Relaxed structures: Amm2 BaTiO3(010) on P4/nmm Bi2OS2(001)

2 cells of BaTiO3(010) on 3 of Bi2OS2(001), with [100] along [100]; the film is strained by +4.3% and −0.5% in the plane and +0.6% along its normal. The learned potential PET-MAD placed the film on the substrate, for up to three pairs of terminations. DFT then relaxed up to 6 Å on each side of the interface, with the rest of the substrate held and the rest of the film rigid, and the same atoms of each slab alone.

The interface (14 Ba, 24 Bi, 54 O, 24 S and 14 Ti atoms), relaxed in r2SCAN+rVV10:
130
Lattice="3.9508 0 0 0 11.8525 0 0 0 60.48" pbc="T T F"
S 0.004 1.98 7.007
S 0.004 5.93 7.007
S 0.004 9.881 7.007
Bi 1.967 0.002 7.35
Bi 1.967 3.952 7.35
Bi 1.967 7.903 7.35
S 1.976 0.002 9.836
S 1.976 3.952 9.836
S 1.976 7.903 9.836
Bi 0 1.975 11.17
Bi 0 5.926 11.17
Bi 0 9.877 11.17
O 0 0 12.425
O 1.975 1.975 12.425
O 0 3.951 12.425
O 1.975 5.926 12.425
O 0 7.902 12.425
O 1.975 9.877 12.425
Bi 1.975 0 13.68
Bi 1.975 3.951 13.68
Bi 1.975 7.902 13.68
S 0 1.975 15.032
S 0 5.926 15.032
S 0 9.877 15.032
Bi 0 1.975 17.535
Bi 0 5.926 17.535
Bi 0 9.877 17.535
S 1.975 0 17.896
S 1.975 3.951 17.896
S 1.975 7.902 17.896
S 0 1.975 20.874
S 0 5.926 20.874
S 0 9.877 20.874
Bi 1.975 0 21.235
Bi 1.975 3.951 21.235
Bi 1.975 7.902 21.235
S 1.975 0 23.739
S 1.975 3.951 23.739
S 1.975 7.902 23.739
Bi 0 1.975 25.09
Bi 0 5.926 25.09
Bi 0 9.877 25.09
O 0 0 26.345
O 1.975 1.975 26.345
O 0 3.951 26.345
O 1.975 5.926 26.345
O 0 7.902 26.345
O 1.975 9.877 26.345
Bi 1.975 0 27.6
Bi 1.975 3.951 27.6
Bi 1.975 7.902 27.6
S 0.001 2.023 28.922
S 0.001 9.838 28.904
S 0.001 5.91 29.007
Bi 0.002 1.918 31.416
Bi 0.001 9.915 31.365
S 1.979 11.814 31.441
Bi 0.002 5.931 31.559
S 1.979 7.916 31.788
S 1.979 3.85 32.087
O 0.008 0.748 34.09
O 0.009 6.487 34.093
Ba 1.982 2.23 35.137
Ba 1.982 8.064 35.138
O 1.985 10.899 35.238
Ti 0.009 11.345 35.301
O 1.986 4.992 35.414
Ti 0.008 5.34 35.427
O 0.011 3.47 36.611
O 0.009 9.394 36.598
O 0.014 0.588 36.736
O 0.012 6.538 36.768
Ti 3.944 8.254 38.042
O 1.998 2.084 38.063
Ti 3.935 2.301 38.055
O 1.992 8.024 38.072
Ba 1.982 11.075 38.108
Ba 1.981 5.162 38.163
O 0.011 3.545 39.424
O 0.011 9.489 39.424
O 0.011 0.591 39.573
O 0.009 6.511 39.584
Ba 1.984 2.213 40.936
O 1.984 5.037 40.935
Ti 0.009 5.289 40.936
Ba 1.984 8.139 40.936
O 1.984 10.963 40.935
Ti 0.009 11.215 40.936
O 0.009 0.554 42.324
O 0.009 6.48 42.324
O 0.008 3.519 42.397
O 0.008 9.445 42.397
O 1.984 2.073 43.785
Ti 0.009 2.325 43.787
Ba 1.984 5.176 43.787
O 1.984 8 43.785
Ti 0.009 8.252 43.787
Ba 1.984 11.102 43.787
O 0.008 0.556 45.248
O 0.009 3.517 45.174
O 0.008 6.482 45.248
O 0.009 9.444 45.174
Ba 1.984 2.213 46.637
O 1.984 5.037 46.636
Ti 0.009 5.289 46.637
Ba 1.984 8.139 46.637
O 1.984 10.963 46.636
Ti 0.009 11.215 46.637
O 0.009 0.554 48.025
O 0.009 6.48 48.025
O 0.008 3.519 48.098
O 0.008 9.445 48.098
O 1.982 2.08 49.499
Ti 0.013 2.309 49.505
Ba 1.985 5.15 49.456
O 1.982 8.007 49.499
Ti 0.013 8.235 49.505
Ba 1.985 11.076 49.456
O 0.007 0.599 50.837
O 0.007 6.526 50.837
O 0.008 3.48 50.921
O 0.008 9.407 50.921
Ti 0.012 5.457 52.294
Ti 0.012 11.383 52.294
Ba 1.986 2.23 52.371
O 1.982 4.98 52.367
Ba 1.986 8.157 52.371
O 1.982 10.906 52.367
O 0.009 0.799 53.465
O 0.009 6.725 53.465

The strained slab of Amm2 BaTiO3(010) alone (14 Ba, 42 O and 14 Ti atoms), relaxed in r2SCAN+rVV10:
70
Lattice="3.9508 0 0 0 11.8525 0 0 0 33.6" pbc="T T F"
O 0.01 0.78 7.129
O 0.01 6.706 7.129
Ba 1.985 2.227 8.211
Ba 1.985 8.153 8.211
O 1.985 4.994 8.253
Ti 0.009 5.451 8.314
O 1.985 10.92 8.253
Ti 0.009 11.377 8.314
O 0.01 3.481 9.642
O 0.01 9.407 9.642
O 0.009 0.606 9.765
O 0.009 6.532 9.765
O 1.985 2.092 11.078
Ti 0.009 2.32 11.072
Ba 1.985 5.162 11.131
O 1.985 8.018 11.078
Ti 0.009 8.246 11.072
Ba 1.985 11.088 11.131
O 0.009 3.557 12.449
O 0.009 9.483 12.449
O 0.009 0.588 12.591
O 0.009 6.515 12.591
Ba 1.985 2.212 13.949
O 1.984 5.036 13.948
Ti 0.01 5.288 13.949
Ba 1.985 8.139 13.949
O 1.984 10.962 13.948
Ti 0.01 11.214 13.949
O 0.01 0.554 15.336
O 0.01 6.48 15.336
O 0.008 3.518 15.41
O 0.008 9.445 15.41
O 1.984 2.073 16.798
Ti 0.01 2.325 16.8
Ba 1.985 5.175 16.799
O 1.984 7.999 16.798
Ti 0.01 8.251 16.8
Ba 1.985 11.102 16.799
O 0.01 3.517 18.187
O 0.01 9.443 18.187
O 0.008 0.555 18.261
O 0.008 6.481 18.261
Ba 1.985 2.212 19.65
O 1.984 5.036 19.648
Ba 1.985 8.139 19.65
O 1.984 10.962 19.648
Ti 0.01 5.288 19.65
Ti 0.01 11.214 19.65
O 0.01 0.554 21.037
O 0.01 6.48 21.037
O 0.008 3.518 21.111
O 0.008 9.445 21.111
O 1.983 2.08 22.512
Ti 0.014 2.309 22.518
Ba 1.986 5.15 22.469
O 1.983 8.006 22.512
Ti 0.014 8.235 22.518
Ba 1.986 11.076 22.469
O 0.008 0.599 23.85
O 0.009 3.48 23.933
O 0.008 6.525 23.85
O 0.009 9.406 23.933
Ti 0.013 5.457 25.306
Ti 0.013 11.383 25.306
Ba 1.987 2.23 25.384
O 1.983 4.98 25.38
Ba 1.987 8.156 25.384
O 1.983 10.906 25.38
O 0.01 0.799 26.477
O 0.01 6.725 26.477
